Relaxed crystal structures

Sc4Nb2C3O3 (P-3m1), relaxed in r2SCAN:
{"group": "P-3m1", "cell": {"a": 3.189, "c": 15.503}, "sites": [["C", "1a", 0, 0, 0], ["Nb", "2d", "1/3", "2/3", 0.0797], ["C", "2d", "2/3", "1/3", 0.1665], ["Sc", "2c", 0, 0, 0.2444], ["O", "2d", "1/3", "2/3", 0.3389], ["Sc", "2d", "2/3", "1/3", 0.4209], ["O", "1b", 0, 0, 0.5]]}

Sc4Ti2O3N3 (P-3m1), relaxed in r2SCAN:
{"group": "P-3m1", "cell": {"a": 3.095, "c": 15.197}, "sites": [["N", "1a", 0, 0, 0], ["Ti", "2d", "1/3", "2/3", 0.0772], ["N", "2d", "2/3", "1/3", 0.1587], ["Sc", "2c", 0, 0, 0.2377], ["O", "2d", "1/3", "2/3", 0.3297], ["Sc", "2d", "2/3", "1/3", 0.4168], ["O", "1b", 0, 0, 0.5]]}

Sc4Ti2CO3N2 (P-3m1), relaxed in r2SCAN:
{"group": "P-3m1", "cell": {"a": 3.118, "c": 15.212}, "sites": [["C", "1a", 0, 0, 0], ["Ti", "2d", "1/3", "2/3", 0.0765], ["N", "2d", "2/3", "1/3", 0.1635], ["Sc", "2c", 0, 0, 0.2385], ["O", "2d", "1/3", "2/3", 0.3307], ["Sc", "2d", "2/3", "1/3", 0.4185], ["O", "1b", 0, 0, 0.5]]}

Sc3TiO2N2 (R-3m), relaxed in r2SCAN:
{"group": "R-3m", "cell": {"a": 3.112, "c": 30.585}, "sites": [["Ti", "3a", 0, 0, 0], ["Sc", "3b", 0, 0, 0.5], ["Sc", "6c", 0, 0, 0.2547], ["O", "6c", 0, 0, 0.1247], ["N", "6c", 0, 0, 0.3731]]}

Sc4NbB4O3 (P-3m1), relaxed in r2SCAN:
{"group": "P-3m1", "cell": {"a": 3.109, "c": 14.764}, "sites": [["Nb", "1a", 0, 0, 0], ["B", "2d", "1/3", "2/3", 0.1128], ["B", "2d", "2/3", "1/3", 0.1158], ["Sc", "2c", 0, 0, 0.2267], ["O", "2d", "1/3", "2/3", 0.3282], ["Sc", "2d", "2/3", "1/3", 0.4138], ["O", "1b", 0, 0, 0.5]]}

Sc4Mo2C3O3 (P-3m1), relaxed in r2SCAN:
{"group": "P-3m1", "cell": {"a": 3.124, "c": 15.551}, "sites": [["C", "1a", 0, 0, 0], ["Mo", "2d", "1/3", "2/3", 0.0839], ["C", "2d", "2/3", "1/3", 0.1618], ["Sc", "2c", 0, 0, 0.2421], ["O", "2d", "1/3", "2/3", 0.3369], ["Sc", "2d", "2/3", "1/3", 0.4198], ["O", "1b", 0, 0, 0.5]]}

Sc4MoB4O3 (P-3m1), relaxed in r2SCAN:
{"group": "P-3m1", "cell": {"a": 3.102, "c": 14.578}, "sites": [["Mo", "1a", 0, 0, 0], ["B", "2d", "1/3", "2/3", 0.1101], ["B", "2d", "2/3", "1/3", 0.1125], ["Sc", "2c", 0, 0, 0.223], ["O", "2d", "1/3", "2/3", 0.3254], ["Sc", "2d", "2/3", "1/3", 0.4135], ["O", "1b", 0, 0, 0.5]]}

Sc3TiO2N2 (P4/mmm), relaxed in r2SCAN:
{"group": "P4/mmm", "cell": {"a": 4.402, "c": 4.433}, "sites": [["Ti", "1a", 0, 0, 0], ["Sc", "1c", 0.5, 0.5, 0], ["Sc", "2e", 0, 0.5, 0.5], ["N", "2f", 0, 0.5, 0], ["O", "1b", 0, 0, 0.5], ["O", "1d", 0.5, 0.5, 0.5]]}

Sc3TiO2N2 (P4/mmm), no spin, relaxed in r2SCAN:
{"group": "P4/mmm", "cell": {"a": 4.392, "c": 4.434}, "sites": [["Ti", "1a", 0, 0, 0], ["Sc", "1c", 0.5, 0.5, 0], ["Sc", "2e", 0, 0.5, 0.5], ["N", "2f", 0, 0.5, 0], ["O", "1b", 0, 0, 0.5], ["O", "1d", 0.5, 0.5, 0.5]]}

Sc7HfO4N4 (P4/mmm), relaxed in r2SCAN:
{"group": "P4/mmm", "cell": {"a": 4.47, "c": 8.941}, "sites": [["Hf", "1a", 0, 0, 0], ["Sc", "1c", 0.5, 0.5, 0], ["Sc", "1b", 0, 0, 0.5], ["Sc", "1d", 0.5, 0.5, 0.5], ["Sc", "4i", 0, 0.5, 0.2513], ["N", "2f", 0, 0.5, 0], ["N", "2e", 0, 0.5, 0.5], ["O", "2g", 0, 0, 0.2512], ["O", "2h", 0.5, 0.5, 0.2506]]}

Sc7HfO4N4 (P4/mmm), relaxed in PBEsol:
{"group": "P4/mmm", "cell": {"a": 4.441, "c": 8.877}, "sites": [["Hf", "1a", 0, 0, 0], ["Sc", "1c", 0.5, 0.5, 0], ["Sc", "1b", 0, 0, 0.5], ["Sc", "1d", 0.5, 0.5, 0.5], ["Sc", "4i", 0, 0.5, 0.2515], ["N", "2f", 0, 0.5, 0], ["N", "2e", 0, 0.5, 0.5], ["O", "2g", 0, 0, 0.2514], ["O", "2h", 0.5, 0.5, 0.2505]]}

Sc3NbC2O2 (P4/mmm), relaxed in r2SCAN:
{"group": "P4/mmm", "cell": {"a": 4.483, "c": 4.553}, "sites": [["Nb", "1a", 0, 0, 0], ["Sc", "1c", 0.5, 0.5, 0], ["Sc", "2e", 0, 0.5, 0.5], ["C", "2f", 0, 0.5, 0], ["O", "1b", 0, 0, 0.5], ["O", "1d", 0.5, 0.5, 0.5]]}

Sc7Nb2B6O6 (P-3m1), relaxed in r2SCAN:
{"group": "P-3m1", "cell": {"a": 3.118, "c": 25.773}, "sites": [["B", "2d", "1/3", "2/3", 0.0001], ["Nb", "2c", 0, 0, 0.0633], ["B", "2d", "1/3", "2/3", 0.1286], ["B", "2d", "2/3", "1/3", 0.1304], ["Sc", "2c", 0, 0, 0.1934], ["O", "2d", "1/3", "2/3", 0.2513], ["Sc", "2d", "2/3", "1/3", 0.3004], ["O", "2c", 0, 0, 0.3487], ["Sc", "2d", "1/3", "2/3", 0.3991], ["O", "2d", "2/3", "1/3", 0.4501], ["Sc", "1b", 0, 0, 0.5]]}

Sc7HfO4N4 (R-3m), relaxed in r2SCAN:
{"group": "R-3m", "cell": {"a": 3.167, "c": 61.967}, "sites": [["Hf", "3a", 0, 0, 0], ["Sc", "3b", 0, 0, 0.5], ["Sc", "6c", 0, 0, 0.1244], ["Sc", "6c", 0, 0, 0.2485], ["Sc", "6c", 0, 0, 0.3742], ["O", "6c", 0, 0, 0.0627], ["O", "6c", 0, 0, 0.1867], ["N", "6c", 0, 0, 0.3119], ["N", "6c", 0, 0, 0.4377]]}

Sc7HfO4N4 (Cmmm), relaxed in r2SCAN:
{"group": "Cmmm", "cell": {"a": 12.684, "b": 8.932, "c": 3.164}, "sites": [["Hf", "2a", 0, 0, 0], ["Sc", "2b", 0.5, 0, 0], ["Sc", "4g", 0.245, 0, 0], ["Sc", "8q", 0.1201, 0.2465, 0.5], ["N", "4h", 0.1276, 0, 0.5], ["N", "4i", 0, 0.2542, 0], ["O", "4h", 0.3729, 0, 0.5], ["O", "4e", 0.25, 0.25, 0]]}
